Relaxed point defects in KAgCuNbSe4 (Ama2)

Each is one defect in a periodic cell, named by the atoms that it adds and removes. Nearby atoms may have rearranged, and its site needn't be the most stable one. Unless it was free, the lattice is the bulk crystal's, which may come from another functional.

Se in place of one K atom (Ag6Cu6K5Nb6Se25, charge +1, atomic moments summing to 1.4 μB), relaxed in r2SCAN+rVV10:
48
Lattice="-7.8446 0 5.6636 0 9.7152 -2.8318 -7.8446 0 -11.3272" pbc="T T T"
Se -7.879 7.54 -11.26
Nb -9.739 2.288 -9.967
Cu -5.903 7.51 -9.886
Ag -7.746 0.096 -9.625
Se -11.771 2.351 -8.61
Se -13.72 9.462 -8.55
Se -5.916 5.524 -8.523
K -9.489 6.091 -8.49
Se -5.918 9.48 -8.528
Se -7.85 2.384 -8.414
Cu -9.876 2.313 -7.117
Nb -5.909 7.451 -7.084
Nb -13.748 7.391 -7.01
Ag -7.959 9.67 -6.851
Ag -3.885 9.665 -6.83
Se -13.794 4.758 -6.633
Se -9.909 0.296 -5.79
K -5.831 3.457 -5.655
Se -9.945 4.246 -5.682
Se -3.909 7.331 -5.673
Se -7.873 7.358 -5.62
Se -11.771 7.48 -5.59
Nb -9.891 2.287 -4.291
Cu -5.869 7.344 -4.266
Ag -11.839 0.035 -3.961
Se -5.84 9.364 -2.965
Se -7.87 2.323 -2.899
K -2.148 6.163 -2.857
Se -11.809 2.347 -2.785
Se -3.885 2.275 -2.812
Se -5.815 5.43 -2.814
K -9.917 6.174 -2.821
Cu -9.81 2.263 -1.452
Cu -1.875 2.273 -1.459
Nb -5.845 7.403 -1.446
Ag -7.818 9.666 -1.229
Ag -3.872 9.71 -1.233
K -5.935 3.172 -0.152
Se -9.8 0.234 -0.142
Se -1.85 0.276 -0.108
Se -1.846 4.232 -0.062
Se -9.781 4.19 -0.006
Se -7.834 7.363 0.001
Se -3.877 7.414 0.034
Cu -5.869 7.664 1.326
Nb -9.782 2.213 1.367
Se -5.954 5.487 2.494
Se -7.79 2.263 2.774

Se in place of one K atom (Ag6Cu6K5Nb6Se25, charge -1), relaxed in r2SCAN+rVV10:
48
Lattice="-7.8446 0 5.6636 0 9.7152 -2.8318 -7.8446 0 -11.3272" pbc="T T T"
Se -7.915 7.58 -11.105
Nb -9.772 2.259 -9.961
Cu -5.883 7.538 -9.849
Ag -7.792 0.047 -9.591
Se -12.908 5.495 -8.707
Se -13.794 9.313 -8.568
Se -11.72 2.281 -8.485
Se -7.787 2.424 -8.545
Se -5.852 5.54 -8.477
K -9.418 6.063 -8.487
Se -5.902 9.486 -8.475
Se -14.722 4.997 -7.225
Cu -9.717 2.271 -7.118
Nb -13.796 7.346 -7.006
Nb -5.875 7.463 -7.04
Ag -7.931 9.626 -6.767
Ag -3.902 9.672 -6.763
Se -9.819 0.256 -5.771
Se -9.652 4.192 -5.66
K -5.99 3.431 -5.643
Se -7.847 7.314 -5.585
Se -11.795 7.437 -5.596
Se -3.873 7.353 -5.617
Nb -9.797 2.233 -4.277
Cu -5.848 7.364 -4.234
Ag -11.827 0.006 -4.036
Se -11.785 2.364 -2.874
Se -5.932 9.388 -2.925
Se -7.832 2.252 -2.795
Se -3.926 2.295 -2.823
Se -5.736 5.437 -2.806
K -10.098 6.104 -2.846
K -2.075 6.257 -2.791
Cu -9.85 2.25 -1.454
Cu -1.93 2.279 -1.466
Nb -5.841 7.416 -1.429
Ag -7.956 9.525 -1.177
Se -9.877 0.209 -0.148
Se -1.898 0.275 -0.115
K -5.871 3.379 0.027
Se -9.807 4.167 0.005
Se -2.05 4.224 -0.037
Se -7.804 7.226 0.031
Se -3.846 7.455 -0.015
Nb -9.815 2.176 1.364
Cu -5.814 7.352 1.378
Ag -3.913 0.017 1.59
Se -7.829 2.152 2.766

Se in place of one K atom (Ag6Cu6K5Nb6Se25, charge -3), loosely relaxed in r2SCAN+rVV10:
48
Lattice="-7.8446 0 5.6636 0 9.7152 -2.8318 -7.8446 0 -11.3272" pbc="T T T"
Se -7.824 7.414 -11.065
Nb -9.862 2.399 -10.041
Cu -6.247 6.208 -9.795
Se -13.188 5.397 -9.019
Se -5.723 9.418 -8.722
Ag -7.857 0.206 -8.566
Se -11.799 2.229 -8.579
Se -7.873 2.755 -8.636
K -9.839 6.174 -8.568
Se -4.963 5.364 -8.133
Se -14.236 8.965 -8.093
Cu -9.794 2.237 -7.205
Nb -5.646 7.471 -7.2
Ag -7.861 9.53 -7.22
Nb -13.55 6.704 -6.961
Ag -11.963 9.48 -6.946
Se -9.958 0.134 -5.923
Se -7.745 7.215 -5.937
Se -14.091 4.56 -5.82
Se -11.472 7.203 -5.782
K -6.197 3.339 -5.724
Se -9.86 4.051 -5.615
Se -3.834 7.657 -5.507
Cu -5.954 7.515 -4.354
Nb -9.907 2.03 -4.334
Ag -4.005 0.191 -3.951
Se -4.006 2.598 -2.996
K -9.601 6.39 -3.046
Se -6.037 9.565 -3.039
Se -11.833 2.056 -2.857
Se -7.868 2.051 -2.946
Se -6.053 5.633 -2.832
K -1.521 6.594 -2.613
Cu -9.823 2.205 -1.523
Cu -2.077 2.525 -1.545
Nb -5.944 7.637 -1.476
Se -9.776 4.287 -0.261
Se -1.759 0.508 -0.245
K -5.901 3.375 -0.155
Se -3.929 7.651 -0.118
Se -9.776 0.349 -0.007
Se -2.412 4.363 -0.045
Se -7.864 7.604 0.025
Ag -3.845 0.059 1.239
Nb -9.824 2.446 1.286
Cu -5.82 7.549 1.422
Ag -7.796 0.285 1.848
Se -7.891 2.701 2.766

Se in place of one K atom (Ag6Cu6K5Nb6Se25, charge -2, atomic moments summing to 0.7 μB), relaxed in r2SCAN+rVV10:
48
Lattice="-7.8446 0 5.6636 0 9.7152 -2.8318 -7.8446 0 -11.3272" pbc="T T T"
Se -7.873 7.554 -11.26
Nb -9.959 2.441 -10.032
Cu -5.945 6.802 -9.927
Ag -8.069 0.311 -8.984
Se -13.194 5.425 -8.938
Se -5.749 9.188 -8.759
Se -7.932 2.86 -8.705
K -9.745 6.213 -8.61
Se -11.847 2.296 -8.489
Se -5.165 5.34 -8.221
Se -14.073 9.17 -8.203
Cu -9.772 2.289 -7.206
Nb -13.547 6.946 -7.056
Nb -5.646 7.386 -7.086
Ag -7.833 9.497 -7.149
Ag -11.84 9.532 -6.936
Se -9.862 0.186 -5.951
Se -14.323 4.875 -5.826
Se -7.749 7.208 -5.82
K -6.29 3.53 -5.651
Se -11.524 7.271 -5.707
Se -9.775 4.103 -5.608
Se -3.814 7.613 -5.467
Nb -9.831 2.071 -4.343
Cu -5.916 7.475 -4.265
Ag -3.989 0.096 -4.047
Se -4.054 2.476 -3.047
Se -5.994 9.514 -2.968
Se -7.8 2.041 -2.943
Se -11.762 2.106 -2.874
K -9.667 6.338 -2.912
Se -6.03 5.567 -2.782
K -1.189 5.968 -2.698
Cu -9.76 2.192 -1.531
Cu -2.168 2.425 -1.537
Nb -5.918 7.569 -1.428
Se -9.727 4.228 -0.209
Se -9.777 0.281 -0.075
Se -1.848 0.464 -0.13
K -5.971 3.331 -0.111
Se -2.577 4.334 -0.119
Se -3.904 7.581 -0.073
Se -7.846 7.519 0.078
Nb -9.844 2.343 1.286
Cu -5.81 7.569 1.426
Ag -3.887 0.078 1.471
Ag -7.856 0.143 1.775
Se -7.952 2.531 2.827

Se in place of one Ag atom (Ag5Cu6K6Nb6Se25, charge +3), relaxed in r2SCAN+rVV10:
48
Lattice="-7.8446 0 5.6636 0 9.7152 -2.8318 -7.8446 0 -11.3272" pbc="T T T"
Se -7.844 9.689 -12.601
Se -7.799 7.303 -11.458
Nb -9.943 2.472 -9.969
Cu -5.933 7.398 -9.963
Se -7.934 2.45 -8.559
Se -13.538 5.445 -8.563
Se -6.179 5.465 -8.55
Se -5.911 9.396 -8.629
Se -11.875 2.413 -8.518
Se -13.708 9.36 -8.549
K -9.686 6.336 -8.405
Cu -9.877 2.303 -7.147
Nb -13.554 7.305 -7.105
Nb -5.968 7.418 -7.125
Ag -3.889 9.607 -6.907
Ag -7.876 9.707 -6.864
Ag -11.688 9.626 -6.788
Se -9.836 0.277 -5.837
Se -3.935 7.263 -5.777
Se -9.836 4.221 -5.708
K -5.732 3.519 -5.594
K -13.434 3.551 -5.615
Se -11.698 7.326 -5.553
Se -7.86 7.442 -5.588
Nb -9.819 2.255 -4.31
Cu -5.82 7.413 -4.279
K -2.252 6.123 -3
Se -5.83 9.446 -2.976
Se -11.792 2.253 -2.85
Se -7.849 2.325 -2.877
Se -5.728 5.521 -2.794
K -9.639 6.193 -2.793
Se -3.895 2.142 -2.745
Cu -9.813 2.206 -1.466
Cu -1.889 2.433 -1.463
Nb -5.823 7.501 -1.435
Se -9.745 0.211 -0.115
Se -1.951 0.459 -0.125
K -6.149 3.446 -0.109
Se -2.093 4.389 -0.056
Se -9.935 4.128 -0.031
Se -7.831 7.381 -0.016
Se -3.883 7.578 0.104
Nb -9.813 2.184 1.376
Cu -5.904 7.414 1.384
Ag -3.932 0.101 1.637
Ag -7.777 0.026 1.654
Se -7.802 2.391 2.794

Se in place of one Ag atom (Ag5Cu6K6Nb6Se25, charge +1), loosely relaxed in r2SCAN+rVV10:
48
Lattice="-7.8446 0 5.6636 0 9.7152 -2.8318 -7.8446 0 -11.3272" pbc="T T T"
Se -7.952 9.105 -11.554
Se -7.974 6.751 -11.229
Cu -6.116 7.644 -9.999
Nb -9.704 2.298 -9.93
Se -13.883 9.558 -8.798
Se -5.937 5.623 -8.661
Se -11.709 2.374 -8.533
Se -7.74 2.388 -8.507
Se -13.914 5.63 -8.497
Se -5.979 9.538 -8.548
K -10.212 6.257 -8.41
Nb -13.946 7.692 -7.182
Cu -9.726 2.392 -7.119
Nb -5.928 7.489 -7.146
Ag -3.881 9.657 -6.942
Ag -7.958 9.698 -6.754
Se -9.826 0.366 -5.79
K -13.607 3.409 -5.785
Se -3.891 7.316 -5.812
Se -11.963 7.666 -5.762
Se -9.771 4.307 -5.67
K -5.86 3.498 -5.644
Se -7.828 7.371 -5.618
Nb -9.8 2.337 -4.285
Cu -5.775 7.405 -4.318
Ag -11.957 0.227 -4.244
K -2.127 6.215 -2.971
Se -5.705 9.431 -3.004
Se -11.797 2.439 -2.866
Se -5.681 5.48 -2.876
Se -3.847 2.163 -2.769
Se -7.835 2.353 -2.822
K -9.682 6.204 -2.817
Cu -1.807 2.087 -1.47
Cu -9.838 2.295 -1.464
Nb -5.753 7.458 -1.494
Ag -7.754 9.674 -1.357
Se -9.78 0.242 -0.193
Se -1.997 4.112 -0.178
Se -7.768 7.367 -0.12
K -5.901 3.554 0.026
Se -9.852 4.176 0.024
Se -3.819 7.414 0.009
Se -1.596 0.224 0.118
Nb -9.772 2.179 1.365
Cu -5.826 7.501 1.359
Ag -3.773 0.014 1.628
Se -7.749 2.237 2.75

Se in place of one Cu atom (Ag6Cu5K6Nb6Se25, charge +1), relaxed in r2SCAN+rVV10:
48
Lattice="-7.8446 0 5.6636 0 9.7152 -2.8318 -7.8446 0 -11.3272" pbc="T T T"
Se -7.867 7.534 -11.425
Se -9.525 4.269 -11.333
Nb -9.714 2.319 -9.936
Ag -7.695 0.147 -9.683
Se -6.03 6.255 -9.658
Se -13.668 9.479 -8.698
Se -5.924 9.556 -8.686
Se -11.753 2.431 -8.586
Se -13.776 5.558 -8.597
K -10.136 6.18 -8.536
Se -7.823 2.342 -8.37
Se -5.908 4.942 -7.758
Nb -5.942 7.487 -7.292
Nb -13.742 7.522 -7.209
Cu -9.851 2.316 -7.091
K -13.695 3.302 -5.855
Se -3.956 7.418 -5.853
Se -7.879 7.486 -5.795
Se -9.793 0.325 -5.741
Se -9.851 4.256 -5.662
Se -11.799 7.421 -5.734
K -5.812 3.099 -5.213
Cu -5.887 7.463 -4.415
Nb -9.834 2.304 -4.254
Ag -11.77 0.02 -4.008
Ag -4.091 0.091 -4.021
Ag -7.73 0.155 -4.024
Se -5.847 9.487 -3.064
Se -11.851 2.322 -2.865
Se -5.836 5.555 -2.938
K -2.004 6.248 -2.886
K -9.436 6.178 -2.836
Se -7.923 2.398 -2.72
Se -3.87 2.288 -2.647
Nb -5.845 7.523 -1.551
Cu -9.949 2.288 -1.411
Cu -1.788 2.332 -1.43
Se -9.899 0.285 -0.091
Se -1.838 0.332 -0.088
K -5.921 3.528 -0.06
Se -7.824 7.454 -0.1
Se -3.869 7.468 -0.099
Se -10.072 4.216 0.019
Cu -5.853 7.473 1.282
Nb -9.864 2.256 1.408
Ag -7.819 0.054 1.513
Ag -3.906 0.095 1.556
Se -7.784 2.378 2.704

Se in place of one Nb atom (Ag6Cu6K6Nb5Se25, charge +1), loosely relaxed in r2SCAN+rVV10:
48
Lattice="-7.8446 0 5.6636 0 9.7152 -2.8318 -7.8446 0 -11.3272" pbc="T T T"
Ag -7.748 9.703 -12.544
Se -7.799 7.35 -11.345
Nb -9.803 2.203 -9.929
Cu -5.891 7.463 -9.79
Se -13.604 9.368 -8.617
Se -7.791 2.334 -8.547
Se -13.622 5.445 -8.497
K -9.543 6.167 -8.459
Se -11.73 2.201 -8.424
Se -5.932 5.442 -8.406
Cu -9.705 2.244 -7.081
Nb -13.655 7.397 -7.097
Se -5.868 7.358 -7.001
Ag -11.578 9.581 -6.911
Se -5.932 0.041 -6.281
Se -9.522 0.254 -5.727
K -13.68 3.369 -5.733
K -5.873 3.477 -5.68
Se -9.754 4.194 -5.653
Se -7.98 7.599 -5.693
Se -11.746 7.348 -5.557
Se -3.781 7.635 -5.634
Cu -5.893 7.514 -4.393
Ag -4.411 0.224 -4.192
Nb -9.726 2.254 -4.243
Ag -7.382 0.265 -4.135
Se -5.964 5.547 -2.967
Se -11.778 2.233 -2.933
Se -5.991 9.474 -2.949
K -9.824 6.207 -2.772
K -2.125 6.199 -2.839
Se -7.858 2.382 -2.674
Se -4.008 2.365 -2.742
Nb -5.956 7.45 -1.5
Cu -9.913 2.241 -1.407
Cu -1.992 2.239 -1.418
Ag -3.953 9.665 -1.251
Ag -7.999 9.652 -1.234
Se -1.925 0.218 -0.104
Se -10.066 0.253 -0.051
Se -3.958 7.331 -0.082
K -5.819 3.517 0.032
Se -9.971 4.198 0.011
Se -2.03 4.172 0.019
Se -7.885 7.351 0.018
Nb -9.927 2.26 1.424
Cu -5.881 7.36 1.373
Se -7.903 2.278 2.79

Se in place of one Nb atom (Ag6Cu6K6Nb5Se25, charge -1), loosely relaxed in r2SCAN+rVV10:
48
Lattice="-7.8446 0 5.6636 0 9.7152 -2.8318 -7.8446 0 -11.3272" pbc="T T T"
Ag -7.845 9.696 -12.441
Se -7.879 7.362 -11.278
Nb -9.808 2.25 -9.962
Cu -5.933 7.523 -9.734
Se -13.723 9.392 -8.56
Se -11.794 2.283 -8.528
Se -7.839 2.35 -8.513
Se -13.773 5.469 -8.49
Se -5.928 5.456 -8.391
K -9.56 6.254 -8.391
Cu -9.826 2.255 -7.113
Nb -13.753 7.417 -7.064
Se -5.89 7.435 -7.031
Ag -11.718 9.632 -6.805
Se -5.912 0.096 -6.153
Se -9.797 0.241 -5.778
K -13.662 3.434 -5.664
Se -9.875 4.191 -5.681
K -5.871 3.424 -5.646
Se -11.808 7.324 -5.595
Se -8.011 7.502 -5.59
Se -3.703 7.541 -5.641
Cu -5.834 7.469 -4.444
Nb -9.807 2.222 -4.293
Ag -7.64 0.044 -4.161
Ag -4.157 0.057 -4.206
Se -5.865 9.43 -2.968
Se -7.826 2.347 -2.862
Se -5.793 5.526 -2.937
Se -11.782 2.285 -2.849
Se -3.934 2.308 -2.834
K -10.005 6.229 -2.781
K -2.01 6.232 -2.803
Cu -9.792 2.29 -1.458
Cu -1.952 2.279 -1.458
Nb -5.857 7.441 -1.493
Ag -7.865 9.656 -1.243
Ag -3.896 9.674 -1.22
Se -9.826 0.271 -0.14
Se -1.916 0.265 -0.123
K -5.942 3.468 -0.018
Se -9.81 4.198 0.009
Se -1.983 4.219 -0.023
Se -7.838 7.335 -0.048
Se -3.908 7.371 0.002
Nb -9.814 2.217 1.378
Cu -5.893 7.402 1.39
Se -7.821 2.26 2.814

Se in place of one Nb atom (Ag6Cu6K6Nb5Se25, charge -3), loosely relaxed in r2SCAN+rVV10:
48
Lattice="-7.8446 0 5.6636 0 9.7152 -2.8318 -7.8446 0 -11.3272" pbc="T T T"
Se -7.91 7.542 -11.359
Nb -9.872 2.35 -9.964
Cu -5.892 7.571 -9.976
Ag -7.874 0.117 -9.737
Se -5.99 5.426 -8.892
Se -5.814 9.712 -8.922
Se -13.763 9.486 -8.678
Se -7.877 2.447 -8.583
Se -11.821 2.4 -8.476
K -9.143 6.419 -8.365
Nb -13.822 7.507 -7.166
Cu -9.805 2.293 -7.115
Ag -11.693 9.654 -7.01
Ag -7.493 9.59 -6.928
Ag -4.261 9.562 -6.851
Se -5.814 6.42 -6.565
Se -9.655 0.25 -5.817
Se -11.806 7.344 -5.818
K -5.921 3.197 -5.71
K -13.481 3.405 -5.713
Se -9.763 4.195 -5.63
Se -7.87 7.436 -5.469
Se -3.557 7.597 -5.339
Nb -9.706 2.187 -4.289
Cu -5.715 7.562 -4.276
Se -11.705 2.226 -2.891
Se -3.98 2.308 -2.888
Se -5.874 9.508 -2.887
Se -7.754 2.224 -2.827
Se -5.674 5.552 -2.827
K -2.012 6.214 -2.823
K -10.559 6.466 -2.764
Cu -9.746 2.2 -1.458
Cu -2.04 2.377 -1.462
Nb -5.828 7.487 -1.44
Ag -7.913 9.653 -1.21
Se -9.886 0.232 -0.085
Se -2.037 0.369 -0.118
Se -7.864 7.304 -0.091
K -6.12 3.535 -0.038
Se -9.794 4.16 -0.045
Se -2.058 4.317 -0.021
Se -3.898 7.458 0.089
Nb -9.846 2.205 1.371
Cu -5.957 7.437 1.361
Ag -3.936 0.057 1.735
Se -7.872 2.264 2.847
Se -6.159 5.514 2.798

Se in place of one Nb atom (Ag6Cu6K6Nb5Se25, charge -5), loosely relaxed in r2SCAN+rVV10:
48
Lattice="-7.8446 0 5.6636 0 9.7152 -2.8318 -7.8446 0 -11.3272" pbc="T T T"
Se -7.97 7.555 -11.338
Nb -9.902 2.373 -9.973
Cu -6.007 7.512 -9.825
Ag -7.921 0.125 -9.74
Se -6.066 5.373 -8.718
Se -13.777 9.523 -8.679
Se -7.926 2.451 -8.572
Se -11.896 2.381 -8.531
K -9.072 6.424 -8.189
Nb -13.9 7.531 -7.17
Cu -9.891 2.211 -7.138
Ag -11.711 9.621 -6.983
Ag -7.081 8.901 -6.695
Se -4.724 6.479 -6.174
Se -5.916 0.004 -5.965
K -6.05 3.427 -5.865
Se -9.657 0.221 -5.789
Se -11.965 7.338 -5.751
K -13.462 3.638 -5.673
Se -9.89 4.168 -5.694
Se -8.537 7.538 -5.157
Se -3.238 8.118 -5.1
Cu -6.312 7.118 -4.446
Nb -9.78 2.171 -4.32
Ag -4.194 0.094 -4.017
Se -5.937 9.324 -3.137
Se -7.767 2.047 -2.992
Se -3.859 2.606 -2.977
K -2.295 5.976 -2.942
Se -11.727 2.208 -2.841
Se -5.865 5.398 -2.78
K -10.51 6.397 -2.847
Cu -9.669 2.202 -1.506
Cu -1.954 2.481 -1.485
Nb -5.866 7.442 -1.545
Ag -7.808 9.704 -1.282
Se -2.054 0.446 -0.164
Se -9.867 0.303 -0.063
K -6.066 3.329 -0.109
Se -9.451 4.187 -0.139
Se -7.834 7.38 -0.099
Se -3.891 7.496 -0.054
Se -1.944 4.376 0.016
Nb -9.706 2.293 1.335
Cu -5.898 7.491 1.309
Ag -4.088 0.109 1.534
Se -6.166 5.558 2.746
Se -7.766 2.259 2.864

Se in place of one Nb atom (Ag6Cu6K6Nb5Se25, charge -2, atomic moments summing to 0.7 μB), loosely relaxed in r2SCAN+rVV10:
48
Lattice="-7.8446 0 5.6636 0 9.7152 -2.8318 -7.8446 0 -11.3272" pbc="T T T"
Se -7.914 7.517 -11.357
Nb -9.853 2.346 -9.969
Cu -5.883 7.573 -9.958
Ag -7.853 0.109 -9.716
Se -5.832 9.701 -8.964
Se -5.957 5.508 -8.79
Se -13.759 9.461 -8.664
Se -7.847 2.452 -8.587
Se -11.796 2.402 -8.476
K -9.237 6.38 -8.41
Nb -13.823 7.48 -7.16
Cu -9.777 2.307 -7.123
Ag -11.696 9.637 -6.999
Ag -7.502 9.645 -6.993
Ag -4.217 9.668 -6.96
Se -5.805 6.328 -6.466
Se -9.676 0.26 -5.829
Se -11.799 7.315 -5.816
K -5.931 3.13 -5.663
K -13.459 3.446 -5.699
Se -9.748 4.196 -5.622
Se -7.802 7.494 -5.561
Se -3.691 7.611 -5.509
Nb -9.717 2.185 -4.287
Cu -5.729 7.593 -4.194
Se -11.718 2.215 -2.89
Se -3.99 2.301 -2.865
K -2.068 6.252 -2.874
Se -7.77 2.223 -2.817
Se -5.687 5.571 -2.826
K -10.414 6.413 -2.824
Se -5.863 9.536 -2.839
Cu -9.766 2.206 -1.453
Cu -2.037 2.353 -1.457
Nb -5.84 7.498 -1.412
Ag -7.913 9.665 -1.172
Se -9.853 0.228 -0.094
Se -2.016 0.349 -0.106
Se -7.884 7.307 -0.075
K -6.106 3.534 -0.034
Se -9.848 4.161 -0.042
Se -2.068 4.303 -0.037
Se -3.909 7.435 0.106
Nb -9.862 2.205 1.374
Cu -5.971 7.415 1.375
Ag -3.901 0.04 1.767
Se -7.886 2.288 2.839
Se -6.161 5.494 2.803

Se in place of one Nb atom (Ag6Cu6K6Nb5Se25, charge -4, atomic moments summing to 0.7 μB), loosely relaxed in r2SCAN+rVV10:
48
Lattice="-7.8446 0 5.6636 0 9.7152 -2.8318 -7.8446 0 -11.3272" pbc="T T T"
Se -7.97 7.505 -11.344
Nb -9.888 2.349 -10.001
Cu -6.003 7.514 -9.851
Ag -7.918 0.083 -9.745
Se -5.955 9.712 -8.837
Se -13.756 9.495 -8.654
Se -7.905 2.422 -8.597
Se -5.96 5.501 -8.566
Se -11.865 2.355 -8.542
K -9.088 6.434 -8.217
Cu -9.866 2.222 -7.156
Nb -13.881 7.498 -7.157
Ag -11.691 9.603 -6.966
Ag -7.194 9.03 -6.723
Se -4.982 6.405 -6.076
Se -9.66 0.228 -5.801
K -6.032 3.265 -5.821
Se -9.85 4.173 -5.706
Se -11.948 7.313 -5.737
K -13.338 3.734 -5.592
Se -3.253 7.94 -5.418
Se -8.61 7.593 -5.211
Nb -9.769 2.177 -4.33
Cu -6.502 7.186 -4.299
Ag -4.207 0.116 -4.113
Se -5.91 9.329 -3.11
Se -7.761 2.081 -2.985
Se -3.888 2.541 -2.976
Se -11.72 2.206 -2.852
K -2.208 6.099 -2.939
Se -5.851 5.42 -2.776
K -10.435 6.473 -2.759
Cu -9.664 2.245 -1.515
Cu -1.974 2.435 -1.503
Nb -5.839 7.449 -1.51
Ag -7.815 9.712 -1.288
Se -2.031 0.398 -0.19
Se -9.845 0.324 -0.101
K -6.079 3.375 -0.087
Se -9.506 4.219 -0.131
Se -7.802 7.404 -0.068
Se -2.038 4.339 -0.02
Se -3.861 7.472 -0.03
Nb -9.731 2.303 1.323
Cu -5.86 7.474 1.337
Ag -4.015 0.064 1.551
Se -7.786 2.274 2.841
Se -6.123 5.53 2.756

K in place of one Se atom (Ag6Cu6K7Nb6Se23, charge +1), relaxed in r2SCAN+rVV10:
48
Lattice="-7.8446 0 5.6636 0 9.7152 -2.8318 -7.8446 0 -11.3272" pbc="T T T"
Se -7.745 7.507 -11.259
Cu -5.759 6.974 -10.106
Ag -7.801 0.032 -9.884
Nb -9.858 2.231 -9.949
Se -7.73 2.409 -8.728
Se -13.593 9.461 -8.65
Se -13.763 5.509 -8.473
K -9.752 6.143 -8.494
Se -5.515 5.46 -8.414
Se -11.647 2.236 -8.286
K -5.788 0.383 -7.059
Cu -9.499 2.213 -7.117
Nb -13.649 7.497 -7.132
Ag -11.437 9.573 -7.131
Nb -5.784 7.313 -6.86
Se -9.248 0.189 -5.771
K -13.762 3.389 -5.793
Se -9.362 4.139 -5.659
Se -11.638 7.345 -5.72
Se -7.852 7.362 -5.66
K -5.866 3.894 -5.405
Se -3.933 7.429 -5.378
Nb -9.516 2.171 -4.286
Ag -4.466 0.084 -4.055
Cu -6 7.435 -4.112
Ag -7.233 0.101 -3.965
Se -11.684 2.246 -3.163
Se -4.148 2.332 -2.793
K -9.76 6.184 -2.77
K -2.018 6.172 -2.78
Se -6.064 9.477 -2.827
Se -6.11 5.514 -2.663
Se -7.812 2.231 -2.565
Cu -9.983 2.164 -1.458
Cu -2.138 2.27 -1.449
Nb -6.03 7.502 -1.328
Ag -8.144 9.651 -1.185
Se -10.216 0.182 -0.05
Se -2.066 0.249 -0.113
Se -10.143 4.143 -0.065
Se -2.223 4.189 -0.002
Se -3.981 7.388 0.015
K -5.867 3.418 0.129
Se -7.984 7.419 0.153
Nb -10.069 2.223 1.375
Cu -5.936 7.424 1.427
Ag -4.002 0.009 1.694
Se -8.049 2.319 2.756

K in place of one Se atom (Ag6Cu6K7Nb6Se23, charge -1), relaxed in r2SCAN+rVV10:
48
Lattice="-7.8446 0 5.6636 0 9.7152 -2.8318 -7.8446 0 -11.3272" pbc="T T T"
Ag -7.881 9.712 -12.697
Se -7.759 7.563 -11.174
Nb -9.891 2.249 -9.976
Cu -5.852 7.217 -9.79
Se -7.806 2.384 -8.72
Se -13.641 9.444 -8.634
Se -13.818 5.495 -8.485
K -9.468 6.192 -8.505
Se -11.721 2.249 -8.352
Se -5.748 5.168 -8.417
K -5.811 0.447 -7.05
Cu -9.608 2.201 -7.125
Nb -5.853 7.3 -7.13
Nb -13.709 7.474 -7.105
Ag -11.493 9.57 -7.066
Se -9.342 0.204 -5.77
Se -7.88 7.385 -5.77
K -13.592 3.555 -5.709
Se -9.466 4.151 -5.689
Se -3.905 7.396 -5.637
Se -11.79 7.448 -5.545
K -5.855 3.868 -5.428
Nb -9.563 2.185 -4.292
Cu -5.946 7.452 -4.276
Ag -7.22 0.147 -4.025
Ag -4.518 0.148 -4.025
Se -11.698 2.284 -3.122
K -10.052 6.183 -2.864
K -2.088 6.296 -2.854
Se -6.062 9.472 -2.943
Se -4.085 2.415 -2.803
Se -6.062 5.547 -2.769
Se -7.805 2.269 -2.624
Cu -9.941 2.218 -1.459
Cu -2.078 2.334 -1.468
Nb -6.029 7.515 -1.422
Ag -8.137 9.651 -1.27
Se -2.09 0.285 -0.167
Se -10.236 0.252 -0.061
Se -10.005 4.193 -0.055
Se -2.181 4.239 -0.006
Se -4.005 7.416 -0.031
K -5.933 3.484 0.078
Se -7.98 7.412 0.057
Nb -10.007 2.262 1.379
Cu -5.963 7.42 1.386
Ag -4.045 0.031 1.62
Se -7.974 2.279 2.759

K in place of one Se atom (Ag6Cu6K7Nb6Se23, charge +2, atomic moments summing to 0.7 μB), relaxed in r2SCAN+rVV10:
48
Lattice="-7.8446 0 5.6636 0 9.7152 -2.8318 -7.8446 0 -11.3272" pbc="T T T"
Ag -7.707 9.713 -12.228
Se -9.168 4.189 -11.331
Se -7.872 7.389 -11.1
Cu -5.929 8.29 -10.047
Nb -9.541 2.259 -9.945
K -6.225 4.898 -9.46
Se -11.685 2.453 -8.826
K -10.339 6.175 -8.557
Se -13.752 9.234 -8.509
Se -13.776 5.39 -8.392
Se -7.808 2.279 -8.189
Nb -5.962 7.787 -7.156
Cu -9.98 2.321 -7.116
Nb -13.774 7.338 -6.984
K -13.505 2.652 -6.238
Se -3.982 7.252 -5.898
Se -7.905 7.366 -5.799
Se -10.05 0.343 -5.698
Se -10.229 4.267 -5.71
Se -5.939 0.184 -5.529
K -5.57 3.484 -5.37
Se -11.832 7.396 -5.443
Cu -5.886 7.366 -4.352
Nb -10.059 2.358 -4.27
Ag -8.09 0.115 -3.925
Ag -11.921 0.012 -3.781
Ag -3.796 0.029 -3.845
Se -5.813 9.414 -3.047
Se -8.047 2.52 -2.889
K -9.315 6.145 -2.853
Se -5.776 5.521 -2.848
K -2.036 6.235 -2.77
Se -12.002 2.407 -2.747
Se -3.741 2.317 -2.614
Nb -5.809 7.499 -1.465
Cu -1.617 2.257 -1.437
Cu -9.971 2.4 -1.426
Ag -7.843 9.658 -1.354
Se -9.88 0.336 -0.149
Se -1.664 0.261 -0.063
K -6.044 3.489 -0.11
Se -7.788 7.397 -0.027
Se -3.858 7.475 0.009
Se -9.883 4.279 0.063
Nb -9.77 2.273 1.396
Cu -5.847 7.282 1.422
Ag -3.804 0.03 1.473
Se -7.675 2.274 2.636
